Relaxed structures from a DFT study of BOC(CF3)(CHC(CF3)(O)) adsorbed on Ir(111)

They can include metastable forms and reference structures, such as a clean host or a free molecule. Learned potentials proposed many of the starting structures, and made any amorphous part.

A slab (BC5F6HIr150O2), relaxed in rev-vdW-DF2 with the first 100 atoms held:
165
Lattice="13.643 0 0 -6.8215 11.8152 0 0 0 30" pbc="T T F"
Ir 1.364 0.788 6
Ir 4.093 0.788 6
Ir 6.821 0.788 6
Ir 9.55 0.788 6
Ir 12.279 0.788 6
Ir 0 3.151 6
Ir 2.729 3.151 6
Ir 5.457 3.151 6
Ir 8.186 3.151 6
Ir 10.914 3.151 6
Ir -1.364 5.514 6
Ir 1.364 5.514 6
Ir 4.093 5.514 6
Ir 6.822 5.514 6
Ir 9.55 5.514 6
Ir -2.729 7.877 6
Ir 0 7.877 6
Ir 2.729 7.877 6
Ir 5.457 7.877 6
Ir 8.186 7.877 6
Ir -4.093 10.24 6
Ir -1.364 10.24 6
Ir 1.364 10.24 6
Ir 4.093 10.24 6
Ir 6.822 10.24 6
Ir 0 0 8.228
Ir 2.729 0 8.228
Ir 5.457 0 8.228
Ir 8.186 0 8.228
Ir 10.914 0 8.228
Ir -1.364 2.363 8.228
Ir 1.364 2.363 8.228
Ir 4.093 2.363 8.228
Ir 6.822 2.363 8.228
Ir 9.55 2.363 8.228
Ir -2.729 4.726 8.228
Ir 0 4.726 8.228
Ir 2.729 4.726 8.228
Ir 5.457 4.726 8.228
Ir 8.186 4.726 8.228
Ir -4.093 7.089 8.228
Ir -1.364 7.089 8.228
Ir 1.364 7.089 8.228
Ir 4.093 7.089 8.228
Ir 6.821 7.089 8.228
Ir -5.457 9.452 8.228
Ir -2.729 9.452 8.228
Ir 0 9.452 8.228
Ir 2.729 9.452 8.228
Ir 5.457 9.452 8.228
Ir 0 1.575 10.456
Ir 2.729 1.575 10.456
Ir 5.457 1.575 10.456
Ir 8.186 1.575 10.456
Ir 10.914 1.575 10.456
Ir -1.364 3.938 10.456
Ir 1.364 3.938 10.456
Ir 4.093 3.938 10.456
Ir 6.822 3.938 10.456
Ir 9.55 3.938 10.456
Ir -2.729 6.301 10.456
Ir 0 6.301 10.456
Ir 2.729 6.301 10.456
Ir 5.457 6.301 10.456
Ir 8.186 6.301 10.456
Ir -4.093 8.665 10.456
Ir -1.364 8.665 10.456
Ir 1.364 8.665 10.456
Ir 4.093 8.665 10.456
Ir 6.821 8.665 10.456
Ir -5.457 11.027 10.456
Ir -2.729 11.027 10.456
Ir 0 11.027 10.456
Ir 2.729 11.027 10.456
Ir 5.457 11.027 10.456
Ir 1.364 0.788 12.684
Ir 4.093 0.788 12.684
Ir 6.821 0.788 12.684
Ir 9.55 0.788 12.684
Ir 12.279 0.788 12.684
Ir 0 3.151 12.684
Ir 2.729 3.151 12.684
Ir 5.457 3.151 12.684
Ir 8.186 3.151 12.684
Ir 10.914 3.151 12.684
Ir -1.364 5.514 12.684
Ir 1.364 5.514 12.684
Ir 4.093 5.514 12.684
Ir 6.822 5.514 12.684
Ir 9.55 5.514 12.684
Ir -2.729 7.877 12.684
Ir 0 7.877 12.684
Ir 2.729 7.877 12.684
Ir 5.457 7.877 12.684
Ir 8.186 7.877 12.684
Ir -4.093 10.24 12.684
Ir -1.364 10.24 12.684
Ir 1.364 10.24 12.684
Ir 4.093 10.24 12.684
Ir 6.822 10.24 12.684
Ir 5.456 0.001 14.899
Ir 8.195 0.002 14.888
Ir -1.361 2.359 14.909
Ir 1.363 2.356 14.897
Ir 4.093 2.36 14.899
Ir 6.827 2.364 14.895
Ir 9.556 2.362 14.905
Ir -0.006 4.725 14.899
Ir 2.728 4.723 14.897
Ir 5.463 4.727 14.898
Ir 8.197 4.725 14.89
Ir 10.907 4.733 14.903
Ir -4.094 7.094 14.923
Ir -1.382 7.089 14.91
Ir 1.361 7.087 14.9
Ir 4.097 7.084 14.895
Ir 6.832 7.094 14.907
Ir -2.727 9.449 14.896
Ir 8.18 9.445 14.923
Ir -0.002 9.451 14.9
Ir 2.734 9.451 14.901
Ir 5.463 9.455 14.902
Ir -4.103 11.806 14.9
Ir 4.113 11.803 14.937
Ir 6.823 11.796 14.945
Ir 0.008 1.611 17.09
Ir 2.726 1.59 17.082
Ir 5.469 1.593 17.078
Ir 8.181 1.572 17.084
Ir 10.909 1.585 17.083
Ir -1.369 3.949 17.093
Ir 1.364 3.94 17.083
Ir 4.083 3.931 17.083
Ir 6.818 3.935 17.085
Ir 9.549 3.907 17.085
Ir -0.012 6.301 17.083
Ir 2.717 6.292 17.081
Ir 5.443 6.287 17.078
Ir 8.126 6.26 17.125
Ir 4.051 8.634 17.067
Ir -1.325 8.675 17.073
Ir 1.363 8.669 17.085
Ir 6.758 8.659 17.144
Ir 0.015 11.033 17.081
Ir 2.712 11.028 17.078
Ir -2.693 11.073 17.06
Ir -2.719 6.284 17.196
Ir -4.047 8.755 17.168
Ir -5.423 11.021 17.207
Ir 5.462 11.039 17.162
B 9.423 7.109 18.54
C 6.671 9.493 19.114
O 5.788 10.566 19.082
C -4.355 9.104 19.242
C -5.552 10.041 19.189
O 9.154 7.734 19.737
F -2.939 10.977 19.823
H -5.486 10.889 19.893
F -2.091 8.973 20.06
C -3.238 9.679 20.13
F 6.58 7.278 20.166
F 4.804 8.517 20.242
C 6.159 8.554 20.245
F 6.553 9.042 21.45
F -3.642 9.673 21.418

A slab (BC5F6HIr150O2), relaxed in rev-vdW-DF2 with the first 100 atoms held:
165
Lattice="13.643 0 0 -6.8215 11.8152 0 0 0 30" pbc="T T F"
Ir 1.364 0.788 6
Ir 4.093 0.788 6
Ir 6.821 0.788 6
Ir 9.55 0.788 6
Ir 12.279 0.788 6
Ir 0 3.151 6
Ir 2.729 3.151 6
Ir 5.457 3.151 6
Ir 8.186 3.151 6
Ir 10.914 3.151 6
Ir -1.364 5.514 6
Ir 1.364 5.514 6
Ir 4.093 5.514 6
Ir 6.822 5.514 6
Ir 9.55 5.514 6
Ir -2.729 7.877 6
Ir 0 7.877 6
Ir 2.729 7.877 6
Ir 5.457 7.877 6
Ir 8.186 7.877 6
Ir -4.093 10.24 6
Ir -1.364 10.24 6
Ir 1.364 10.24 6
Ir 4.093 10.24 6
Ir 6.822 10.24 6
Ir 0 0 8.228
Ir 2.729 0 8.228
Ir 5.457 0 8.228
Ir 8.186 0 8.228
Ir 10.914 0 8.228
Ir -1.364 2.363 8.228
Ir 1.364 2.363 8.228
Ir 4.093 2.363 8.228
Ir 6.822 2.363 8.228
Ir 9.55 2.363 8.228
Ir -2.729 4.726 8.228
Ir 0 4.726 8.228
Ir 2.729 4.726 8.228
Ir 5.457 4.726 8.228
Ir 8.186 4.726 8.228
Ir -4.093 7.089 8.228
Ir -1.364 7.089 8.228
Ir 1.364 7.089 8.228
Ir 4.093 7.089 8.228
Ir 6.821 7.089 8.228
Ir -5.457 9.452 8.228
Ir -2.729 9.452 8.228
Ir 0 9.452 8.228
Ir 2.729 9.452 8.228
Ir 5.457 9.452 8.228
Ir 0 1.575 10.456
Ir 2.729 1.575 10.456
Ir 5.457 1.575 10.456
Ir 8.186 1.575 10.456
Ir 10.914 1.575 10.456
Ir -1.364 3.938 10.456
Ir 1.364 3.938 10.456
Ir 4.093 3.938 10.456
Ir 6.822 3.938 10.456
Ir 9.55 3.938 10.456
Ir -2.729 6.301 10.456
Ir 0 6.301 10.456
Ir 2.729 6.301 10.456
Ir 5.457 6.301 10.456
Ir 8.186 6.301 10.456
Ir -4.093 8.665 10.456
Ir -1.364 8.665 10.456
Ir 1.364 8.665 10.456
Ir 4.093 8.665 10.456
Ir 6.821 8.665 10.456
Ir -5.457 11.027 10.456
Ir -2.729 11.027 10.456
Ir 0 11.027 10.456
Ir 2.729 11.027 10.456
Ir 5.457 11.027 10.456
Ir 1.364 0.788 12.684
Ir 4.093 0.788 12.684
Ir 6.821 0.788 12.684
Ir 9.55 0.788 12.684
Ir 12.279 0.788 12.684
Ir 0 3.151 12.684
Ir 2.729 3.151 12.684
Ir 5.457 3.151 12.684
Ir 8.186 3.151 12.684
Ir 10.914 3.151 12.684
Ir -1.364 5.514 12.684
Ir 1.364 5.514 12.684
Ir 4.093 5.514 12.684
Ir 6.822 5.514 12.684
Ir 9.55 5.514 12.684
Ir -2.729 7.877 12.684
Ir 0 7.877 12.684
Ir 2.729 7.877 12.684
Ir 5.457 7.877 12.684
Ir 8.186 7.877 12.684
Ir -4.093 10.24 12.684
Ir -1.364 10.24 12.684
Ir 1.364 10.24 12.684
Ir 4.093 10.24 12.684
Ir 6.822 10.24 12.684
Ir 2.724 0.004 14.9
Ir 5.459 0.002 14.897
Ir 8.193 0.002 14.897
Ir 13.636 0.004 14.903
Ir -1.363 2.371 14.919
Ir 1.35 2.37 14.906
Ir 4.091 2.363 14.902
Ir 6.828 2.361 14.897
Ir 9.562 2.374 14.905
Ir -0.016 4.711 14.926
Ir 2.723 4.724 14.906
Ir 5.461 4.724 14.901
Ir 8.19 4.724 14.923
Ir 10.908 4.719 14.912
Ir -1.358 7.086 14.886
Ir 1.367 7.086 14.898
Ir 4.102 7.085 14.897
Ir 6.849 7.07 14.949
Ir 9.548 7.085 14.908
Ir 2.735 9.45 14.897
Ir 5.462 9.447 14.905
Ir -5.457 9.453 14.902
Ir -2.727 9.455 14.894
Ir 0.006 9.455 14.895
Ir 4.104 11.811 14.89
Ir -2.702 6.373 17.049
Ir 10.861 1.508 17.11
Ir 2.723 1.578 17.084
Ir 5.452 1.571 17.084
Ir 8.178 1.564 17.082
Ir 4.087 3.939 17.09
Ir 6.786 3.915 17.075
Ir 9.541 3.925 17.141
Ir 1.383 3.952 17.085
Ir 0.015 6.323 17.076
Ir 2.733 6.306 17.086
Ir 5.444 6.296 17.088
Ir -4.09 8.696 17.081
Ir -1.355 8.688 17.077
Ir 1.367 8.67 17.081
Ir 4.087 8.655 17.086
Ir 6.823 8.673 17.088
Ir -5.463 11.035 17.088
Ir -2.723 11.032 17.08
Ir -0.003 11.029 17.081
Ir 2.724 11.015 17.085
Ir 5.457 10.988 17.083
Ir 0.04 1.551 17.179
Ir 8.193 6.299 17.167
Ir -1.408 4.035 17.266
B 12.296 2.25 18.537
C 9.94 4.045 19.212
C -2.135 4.035 19.303
O 8.483 6.022 19.266
H 9.639 3.103 19.703
O 11.953 2.734 19.779
C 9.104 5.106 19.838
F -2.046 6.304 20.033
F -0.183 5.153 20.154
C -1.521 5.064 20.261
C 8.75 5.025 21.355
F -1.801 4.749 21.544
F 7.408 5.019 21.496
F 9.233 3.906 21.924
F 9.243 6.094 22.006

A slab (BC5F6HIr150O2), relaxed in rev-vdW-DF2 with the first 100 atoms held:
165
Lattice="13.643 0 0 -6.8215 11.8152 0 0 0 30" pbc="T T F"
Ir 1.364 0.788 6
Ir 4.093 0.788 6
Ir 6.821 0.788 6
Ir 9.55 0.788 6
Ir 12.279 0.788 6
Ir 0 3.151 6
Ir 2.729 3.151 6
Ir 5.457 3.151 6
Ir 8.186 3.151 6
Ir 10.914 3.151 6
Ir -1.364 5.514 6
Ir 1.364 5.514 6
Ir 4.093 5.514 6
Ir 6.822 5.514 6
Ir 9.55 5.514 6
Ir -2.729 7.877 6
Ir 0 7.877 6
Ir 2.729 7.877 6
Ir 5.457 7.877 6
Ir 8.186 7.877 6
Ir -4.093 10.24 6
Ir -1.364 10.24 6
Ir 1.364 10.24 6
Ir 4.093 10.24 6
Ir 6.822 10.24 6
Ir 0 0 8.228
Ir 2.729 0 8.228
Ir 5.457 0 8.228
Ir 8.186 0 8.228
Ir 10.914 0 8.228
Ir -1.364 2.363 8.228
Ir 1.364 2.363 8.228
Ir 4.093 2.363 8.228
Ir 6.822 2.363 8.228
Ir 9.55 2.363 8.228
Ir -2.729 4.726 8.228
Ir 0 4.726 8.228
Ir 2.729 4.726 8.228
Ir 5.457 4.726 8.228
Ir 8.186 4.726 8.228
Ir -4.093 7.089 8.228
Ir -1.364 7.089 8.228
Ir 1.364 7.089 8.228
Ir 4.093 7.089 8.228
Ir 6.821 7.089 8.228
Ir -5.457 9.452 8.228
Ir -2.729 9.452 8.228
Ir 0 9.452 8.228
Ir 2.729 9.452 8.228
Ir 5.457 9.452 8.228
Ir 0 1.575 10.456
Ir 2.729 1.575 10.456
Ir 5.457 1.575 10.456
Ir 8.186 1.575 10.456
Ir 10.914 1.575 10.456
Ir -1.364 3.938 10.456
Ir 1.364 3.938 10.456
Ir 4.093 3.938 10.456
Ir 6.822 3.938 10.456
Ir 9.55 3.938 10.456
Ir -2.729 6.301 10.456
Ir 0 6.301 10.456
Ir 2.729 6.301 10.456
Ir 5.457 6.301 10.456
Ir 8.186 6.301 10.456
Ir -4.093 8.665 10.456
Ir -1.364 8.665 10.456
Ir 1.364 8.665 10.456
Ir 4.093 8.665 10.456
Ir 6.821 8.665 10.456
Ir -5.457 11.027 10.456
Ir -2.729 11.027 10.456
Ir 0 11.027 10.456
Ir 2.729 11.027 10.456
Ir 5.457 11.027 10.456
Ir 1.364 0.788 12.684
Ir 4.093 0.788 12.684
Ir 6.821 0.788 12.684
Ir 9.55 0.788 12.684
Ir 12.279 0.788 12.684
Ir 0 3.151 12.684
Ir 2.729 3.151 12.684
Ir 5.457 3.151 12.684
Ir 8.186 3.151 12.684
Ir 10.914 3.151 12.684
Ir -1.364 5.514 12.684
Ir 1.364 5.514 12.684
Ir 4.093 5.514 12.684
Ir 6.822 5.514 12.684
Ir 9.55 5.514 12.684
Ir -2.729 7.877 12.684
Ir 0 7.877 12.684
Ir 2.729 7.877 12.684
Ir 5.457 7.877 12.684
Ir 8.186 7.877 12.684
Ir -4.093 10.24 12.684
Ir -1.364 10.24 12.684
Ir 1.364 10.24 12.684
Ir 4.093 10.24 12.684
Ir 6.822 10.24 12.684
Ir 5.45 0.008 14.904
Ir -1.361 2.36 14.898
Ir 1.377 2.368 14.925
Ir 4.093 2.367 14.924
Ir 6.805 2.361 14.909
Ir 9.548 2.361 14.903
Ir -2.724 4.727 14.89
Ir 0.016 4.721 14.918
Ir 2.73 4.72 14.943
Ir 5.465 4.726 14.888
Ir 8.187 4.726 14.898
Ir -4.087 7.093 14.887
Ir -1.356 7.088 14.895
Ir 1.382 7.08 14.92
Ir 4.078 7.075 14.923
Ir 6.823 7.092 14.895
Ir 2.728 9.446 14.901
Ir 5.456 9.448 14.902
Ir -5.454 9.455 14.897
Ir -2.724 9.456 14.905
Ir 0.002 9.451 14.907
Ir -6.816 11.813 14.892
Ir -4.08 11.811 14.882
Ir 1.361 11.814 14.9
Ir 4.092 11.813 14.899
Ir -0.023 1.547 17.08
Ir 2.675 1.525 17.138
Ir 8.177 1.574 17.084
Ir 10.906 1.572 17.083
Ir -1.399 3.933 17.068
Ir 1.309 3.917 17.127
Ir 9.559 3.945 17.081
Ir 6.871 3.95 17.064
Ir -2.726 6.303 17.078
Ir -0.021 6.336 17.068
Ir 8.203 6.312 17.076
Ir 5.505 6.351 17.059
Ir -4.094 8.662 17.082
Ir -1.37 8.664 17.084
Ir 1.364 8.681 17.09
Ir 4.088 8.683 17.089
Ir 6.835 8.679 17.079
Ir -5.458 11.027 17.086
Ir -2.731 11 17.081
Ir -0.002 11.038 17.088
Ir 2.728 11.03 17.084
Ir 5.447 11.021 17.083
Ir 5.466 1.559 17.191
Ir 4.165 4.032 17.169
Ir 2.722 6.292 17.265
B 3.914 2.401 18.548
O 1.081 4.151 19.223
C 4.067 4.393 19.245
C 3.043 5.525 19.352
O 3.713 3.065 19.744
C 1.689 5.17 19.667
F 5.751 6.026 19.846
H 3.405 6.385 19.924
F 6.327 3.916 19.968
C 5.29 4.767 20.108
F -0.403 5.986 20.488
C 0.919 5.996 20.722
F 1.339 7.279 20.752
F 4.932 4.756 21.412
F 1.141 5.454 21.942

A slab (BC5F6HIr150O2), relaxed in rev-vdW-DF2 with the first 100 atoms held:
165
Lattice="13.643 0 0 -6.8215 11.8152 0 0 0 30" pbc="T T F"
Ir 1.364 0.788 6
Ir 4.093 0.788 6
Ir 6.821 0.788 6
Ir 9.55 0.788 6
Ir 12.279 0.788 6
Ir 0 3.151 6
Ir 2.729 3.151 6
Ir 5.457 3.151 6
Ir 8.186 3.151 6
Ir 10.914 3.151 6
Ir -1.364 5.514 6
Ir 1.364 5.514 6
Ir 4.093 5.514 6
Ir 6.822 5.514 6
Ir 9.55 5.514 6
Ir -2.729 7.877 6
Ir 0 7.877 6
Ir 2.729 7.877 6
Ir 5.457 7.877 6
Ir 8.186 7.877 6
Ir -4.093 10.24 6
Ir -1.364 10.24 6
Ir 1.364 10.24 6
Ir 4.093 10.24 6
Ir 6.822 10.24 6
Ir 0 0 8.228
Ir 2.729 0 8.228
Ir 5.457 0 8.228
Ir 8.186 0 8.228
Ir 10.914 0 8.228
Ir -1.364 2.363 8.228
Ir 1.364 2.363 8.228
Ir 4.093 2.363 8.228
Ir 6.822 2.363 8.228
Ir 9.55 2.363 8.228
Ir -2.729 4.726 8.228
Ir 0 4.726 8.228
Ir 2.729 4.726 8.228
Ir 5.457 4.726 8.228
Ir 8.186 4.726 8.228
Ir -4.093 7.089 8.228
Ir -1.364 7.089 8.228
Ir 1.364 7.089 8.228
Ir 4.093 7.089 8.228
Ir 6.821 7.089 8.228
Ir -5.457 9.452 8.228
Ir -2.729 9.452 8.228
Ir 0 9.452 8.228
Ir 2.729 9.452 8.228
Ir 5.457 9.452 8.228
Ir 0 1.575 10.456
Ir 2.729 1.575 10.456
Ir 5.457 1.575 10.456
Ir 8.186 1.575 10.456
Ir 10.914 1.575 10.456
Ir -1.364 3.938 10.456
Ir 1.364 3.938 10.456
Ir 4.093 3.938 10.456
Ir 6.822 3.938 10.456
Ir 9.55 3.938 10.456
Ir -2.729 6.301 10.456
Ir 0 6.301 10.456
Ir 2.729 6.301 10.456
Ir 5.457 6.301 10.456
Ir 8.186 6.301 10.456
Ir -4.093 8.665 10.456
Ir -1.364 8.665 10.456
Ir 1.364 8.665 10.456
Ir 4.093 8.665 10.456
Ir 6.821 8.665 10.456
Ir -5.457 11.027 10.456
Ir -2.729 11.027 10.456
Ir 0 11.027 10.456
Ir 2.729 11.027 10.456
Ir 5.457 11.027 10.456
Ir 1.364 0.788 12.684
Ir 4.093 0.788 12.684
Ir 6.821 0.788 12.684
Ir 9.55 0.788 12.684
Ir 12.279 0.788 12.684
Ir 0 3.151 12.684
Ir 2.729 3.151 12.684
Ir 5.457 3.151 12.684
Ir 8.186 3.151 12.684
Ir 10.914 3.151 12.684
Ir -1.364 5.514 12.684
Ir 1.364 5.514 12.684
Ir 4.093 5.514 12.684
Ir 6.822 5.514 12.684
Ir 9.55 5.514 12.684
Ir -2.729 7.877 12.684
Ir 0 7.877 12.684
Ir 2.729 7.877 12.684
Ir 5.457 7.877 12.684
Ir 8.186 7.877 12.684
Ir -4.093 10.24 12.684
Ir -1.364 10.24 12.684
Ir 1.364 10.24 12.684
Ir 4.093 10.24 12.684
Ir 6.822 10.24 12.684
Ir 5.462 0.008 14.886
Ir 10.906 0.001 14.909
Ir 6.825 2.35 14.9
Ir 9.547 2.347 14.903
Ir 1.367 2.364 14.889
Ir 4.094 2.364 14.902
Ir 12.276 2.359 14.9
Ir 0.004 4.726 14.899
Ir 2.729 4.747 14.937
Ir 5.46 4.721 14.903
Ir 8.187 4.717 14.9
Ir 10.913 4.721 14.9
Ir -4.092 7.086 14.897
Ir -1.364 7.091 14.895
Ir 1.367 7.093 14.909
Ir 4.074 7.08 14.935
Ir 6.82 7.084 14.895
Ir -5.454 9.45 14.894
Ir 0.033 9.437 14.931
Ir 5.446 9.44 14.913
Ir -2.721 9.453 14.896
Ir 2.722 9.461 14.901
Ir -4.088 11.814 14.894
Ir 1.367 11.81 14.915
Ir 6.821 11.814 14.894
Ir 0.008 1.581 17.083
Ir 2.721 1.571 17.081
Ir 5.428 1.59 17.083
Ir 10.943 1.6 17.08
Ir -1.366 3.936 17.086
Ir 1.358 3.919 17.08
Ir 4.099 3.926 17.083
Ir 6.827 3.929 17.089
Ir 9.545 3.932 17.087
Ir -2.743 6.294 17.082
Ir -0.053 6.272 17.066
Ir 5.49 6.275 17.081
Ir 8.185 6.301 17.083
Ir -4.095 8.658 17.081
Ir -1.385 8.655 17.082
Ir 4.149 8.669 17.095
Ir 6.848 8.661 17.073
Ir -5.447 11.027 17.079
Ir -2.74 11.028 17.08
Ir -0.094 10.998 17.108
Ir 5.503 11.049 17.065
Ir 8.173 1.613 17.185
Ir 2.719 6.272 17.163
Ir 2.81 11.046 17.198
Ir 1.356 8.638 17.252
B 1.226 11.808 18.519
C 2.675 9.077 19.006
O 2.376 6.711 19.145
H 3.745 8.676 19.076
C 1.784 7.921 19.242
C 2.7 10.553 19.28
O 1.52 11.227 19.738
F 5.018 10.444 19.967
F -0.093 6.847 20.219
F 10.772 0.51 20.286
C 0.702 7.935 20.331
F -0.082 9.028 20.292
C 3.806 10.989 20.26
F 1.294 7.89 21.548
F 3.481 10.577 21.507
